Relaxed structures: amorphous Si54Y40B6 oxide

A learned potential made each cell by melting and quenching, and DFT then relaxed it at 0 K.

A cell of the glass, with its volume free (B2O62Si19Y14), relaxed in r2SCAN+rVV10:
97
Lattice="10.8122 0 0 0 10.8122 0 0 0 10.8122" pbc="T T T"
O 5.595 0.177 0.116
O 5.679 2.902 0.119
O 3.279 4.122 0.116
O 5.165 8.436 0.237
O 9.24 0.744 0.346
O 0.811 5.789 0.338
Si 4.145 2.802 0.54
O 7.71 5.673 0.969
O 8.114 8.666 0.961
O 1.179 0.777 1.091
Si 9.769 8.361 1.143
Si 5.068 9.863 1.063
O 5.054 6.034 1.221
Si 10.362 0.481 1.42
Y 9.763 5.073 1.576
Y 2.579 5.538 1.643
O 2.213 7.806 1.562
O 8.678 3.149 1.684
O 10.417 9.685 1.818
O 3.634 10.075 1.818
Si 6.528 5.834 2.003
O 3.945 2.585 2.16
O 9.935 7.232 2.269
O 6.076 9.719 2.343
O 0.869 4.306 2.442
Si 7.356 8.739 2.415
Si 2.742 8.901 2.616
O 10.037 1.216 2.827
O 6.808 7.267 2.808
Si 8.785 2.266 3.058
O 7.324 1.536 3.319
O 6.394 4.892 3.298
Y 2.711 1.045 3.417
O 1.726 9.821 3.443
O 3.806 8.156 3.598
O 8.203 9.339 3.61
Y 5.598 2.875 3.756
Si 1.228 4.1 4.022
O 2.719 5.05 3.968
Y 10.372 8.882 4.165
O 4.7 0.954 4.33
O 1.676 2.609 4.367
O 9.062 3.137 4.371
Y 6.562 10.645 4.609
O 0.292 4.958 4.949
Y 7.31 6.693 5.091
Si 4.428 8.049 5.094
O 5.958 8.544 5.15
O 4.531 6.432 5.314
Si 3.442 5.231 5.436
O 9.281 7.293 5.352
O 1.169 8.02 5.404
O 10.31 10.657 5.379
O 4.279 3.819 5.579
O 6.534 2.992 6.129
B 0.383 0.346 6.228
O 3.562 8.847 6.199
O 7.66 0.437 6.368
Y 8.764 2.535 6.415
O 1.638 10.576 6.439
Si 1.942 8.961 6.477
Y 0.113 6.33 6.552
O 2.485 5.446 6.689
O 0.068 1.528 6.927
Si 5.111 3.134 6.864
O 6.706 6.075 7.008
O 9.504 4.527 7.183
O 4.326 1.944 7.55
O 1.52 8.333 7.881
Si 7.496 10.738 7.902
O 5.011 4.367 8.059
O 6.303 9.618 8.206
Si 6.277 5.377 8.344
O 8.952 6.691 8.429
Si 0.172 2.032 8.515
O 8.817 10.025 8.472
Si 8.968 5.09 8.578
O 6.889 1.221 8.711
O 1.191 3.25 8.683
O 9.423 2.36 8.792
Y 2.724 4.631 8.762
O 0.864 5.967 8.831
Y 4.774 0.331 8.932
O 7.491 4.443 8.962
O 0.838 0.814 9.363
Y 8.011 8.335 9.377
O 5.962 6.523 9.492
B 0.264 5.507 9.946
O 9.853 4.834 9.981
Y 1.599 8.038 9.959
O 3.387 6.63 10.063
O 2.711 10.017 10.055
Y 7.803 2.245 10.439
O 10.216 8.15 10.445
Si 1.992 0.6 10.465
O 3.287 1.622 10.487
Si 4.856 6.905 10.632

A cell of the glass, with its volume free (B2O62Si19Y14), relaxed in r2SCAN+rVV10:
97
Lattice="11.0201 0 0 0 11.0201 0 0 0 11.0201" pbc="T T T"
O 4.348 0.832 0.275
Si 1.353 3.477 0.436
Si 9.245 3.686 0.366
O 10.799 3.333 0.614
O 8.69 7.643 0.623
O 5.869 2.975 1.112
Si 10.208 7.369 1.107
O 7.329 0.317 1.323
O 3.885 5.399 1.337
O 10.052 0.397 1.359
Y 7.253 9.034 1.419
O 0.045 8.701 1.46
Y 3.246 7.57 1.7
O 8.443 3.521 1.768
O 6.574 5.397 1.769
O 5.488 7.74 1.846
O 2.018 3.658 1.926
Si 6.891 3.832 2.031
Si 8.697 0.354 2.218
Y 3.966 1.919 2.257
O 10.085 6.354 2.384
Si 3.031 4.79 2.592
Si 6.165 6.6 2.83
O 2.88 0.233 2.92
O 8.714 9.897 2.946
O 2.367 6.129 3.214
O 7.613 7.287 3.282
O 2.321 8.943 3.29
O 8.301 1.392 3.445
B 3.185 10.029 3.367
O 6.576 3.446 3.584
O 3.828 3.761 3.557
Y 10.918 9.633 3.562
Si 9.15 6.606 3.707
O 4.488 9.725 3.824
O 5.537 1.138 3.99
O 5.278 6.191 4.06
O 0.105 0.728 4.153
Si 6.992 1.969 4.177
O 9.758 7.896 4.484
O 8.813 5.343 4.587
B 10.726 1.789 4.701
Si 5.153 10.755 4.932
Y 2.276 7.316 5.171
O 10.347 2.83 5.28
Y 4.948 4.389 5.44
O 6.64 10.298 5.37
O 7.311 2.29 5.697
O 0.992 9.205 5.669
O 0.755 6.102 5.916
Y 8.002 8.534 5.852
O 4.071 10.944 6.082
O 3.541 5.842 6.294
O 9.562 10.1 6.266
Y 8.848 4.101 6.365
O 4.371 2.864 6.833
O 6.642 4.76 6.875
Si 10.891 9.349 6.869
Y 7.73 0.588 7.001
O 8.057 6.873 7.242
O 5.521 7.206 7.205
O 3.111 8.155 7.287
Si 0.143 6.338 7.351
O 10.44 7.843 7.391
Si 3.958 6.788 7.562
Si 6.678 6.168 7.672
Y 2.73 10.25 7.667
O 9.035 2.299 7.809
O 7.451 9.501 7.813
O 10.045 5.288 7.861
O 0.605 10.094 8.097
Si 4.743 2.192 8.203
O 5.994 1.136 8.275
O 1.241 6.439 8.567
O 3.439 1.234 8.762
O 3.98 6.042 8.977
O 8.335 0.378 9.284
Si 9.382 1.701 9.25
O 6.772 6.023 9.295
Si 7.955 9.761 9.307
Y 8.969 6.716 9.418
O 5.09 3.109 9.521
O 10.831 1.264 9.643
O 9.368 9.077 9.664
Si 1.422 6.316 10.158
O 2.248 10.551 10.207
Si 3.035 0.919 10.339
O 8.564 2.494 10.449
Y 5.127 5.045 10.45
O 6.77 9.667 10.386
O 1.729 4.746 10.532
Y 6.434 1.294 10.561
Y 0.046 10.346 10.562
O 8.917 5.027 10.674
O 10.945 6.69 10.802
O 2.397 7.377 10.839
O 2.164 2.139 11.003

A cell of the glass, with its volume free (B2O62Si19Y14), relaxed in r2SCAN+rVV10:
97
Lattice="10.8165 0 0 0 10.8165 0 0 0 10.8165" pbc="T T T"
Si 9.128 6.396 0.035
Si 2.786 0.694 0.109
O 2.668 2.291 0.08
Y 4.899 2.597 0.246
Si 1.277 7.271 0.245
O 8.107 7.654 0.179
O 5.473 8.404 0.34
O 9.555 2.868 0.792
O 0.961 4.404 1.226
O 3.722 4.392 1.165
O 6.087 4.534 1.28
O 7.732 10.779 1.256
O 9.318 5.46 1.382
B 4.807 5.129 1.535
O 2.579 10.755 1.504
Si 10.237 4.088 1.592
O 1.291 7.044 1.88
Y 5.66 10.138 2.197
O 4.763 1.575 2.291
O 4.614 6.216 2.299
Y 9.042 1.36 2.555
O 7.42 2.676 2.56
O 9.623 7.934 2.635
O 0.571 1.112 2.782
Si 6.687 4.034 2.805
Si 1.668 10.772 2.82
O 7.054 8.476 2.935
O 0.979 9.336 2.905
Y 2.551 5.112 3.018
Si 0.39 7.88 2.979
O 10.095 3.689 3.17
Si 4.368 2.445 3.618
O 2.827 2.973 3.604
O 5.251 3.847 3.589
O 7.425 5.232 3.577
Si 8.466 8.447 3.706
O 4.431 8.787 3.686
Y 5.888 6.944 3.983
O 2.764 0.031 4.056
O 6.41 0.073 4.115
O 8.951 9.921 4.205
O 0.506 7.048 4.331
Y 9.556 5.466 4.461
Y 0.815 2.536 4.551
O 9.501 1.532 4.725
O 1.059 4.692 4.831
Si 3.596 9.612 4.768
O 3.658 5.96 4.949
O 8.342 7.345 4.89
O 4.722 1.802 5.054
O 0.413 10.457 5.249
Si 9.607 0.062 5.367
Si 5.714 0.565 5.46
O 2.441 8.718 5.532
O 4.541 10.218 5.953
Y 1.676 6.307 6.184
O 5.993 6.334 6.17
Si 1.2 9.489 6.261
Si 4.495 5.748 6.352
O 0.477 2.518 6.719
O 9.608 4.794 6.65
O 4.536 4.187 6.785
O 0.384 8.172 6.845
O 6.434 0.755 6.869
O 9.34 10.719 6.922
Si 10.768 3.896 7.444
O 3.591 6.569 7.431
O 1.639 10.402 7.511
Y 7.755 6.139 7.682
O 1.183 4.87 7.903
B 10.323 8.354 8.004
O 9.194 7.701 8.065
Si 5.092 3.723 8.246
Y 10.625 0.89 8.325
Y 5.091 0.085 8.415
O 6.694 4.055 8.361
O 4.643 2.213 8.622
O 10.252 3.159 8.823
O 3.363 9.149 8.752
O 0.111 9.191 8.934
O 6.358 7.374 8.967
Si 1.796 9.558 9.143
O 4.311 4.582 9.433
Y 4.161 7.203 9.5
O 8.602 5.411 9.687
O 7.051 9.847 9.671
O 1.659 0.261 9.818
O 9.093 0.828 9.839
Y 8.312 3.196 9.784
Y 2.069 4.206 10.06
O 6.755 1.619 10.263
Si 6.804 8.284 10.255
O 2.378 6.292 10.423
Si 7.723 0.314 10.49
O 10.623 6.933 10.52
O 4.335 0.362 10.571
O 1.809 8.712 10.627
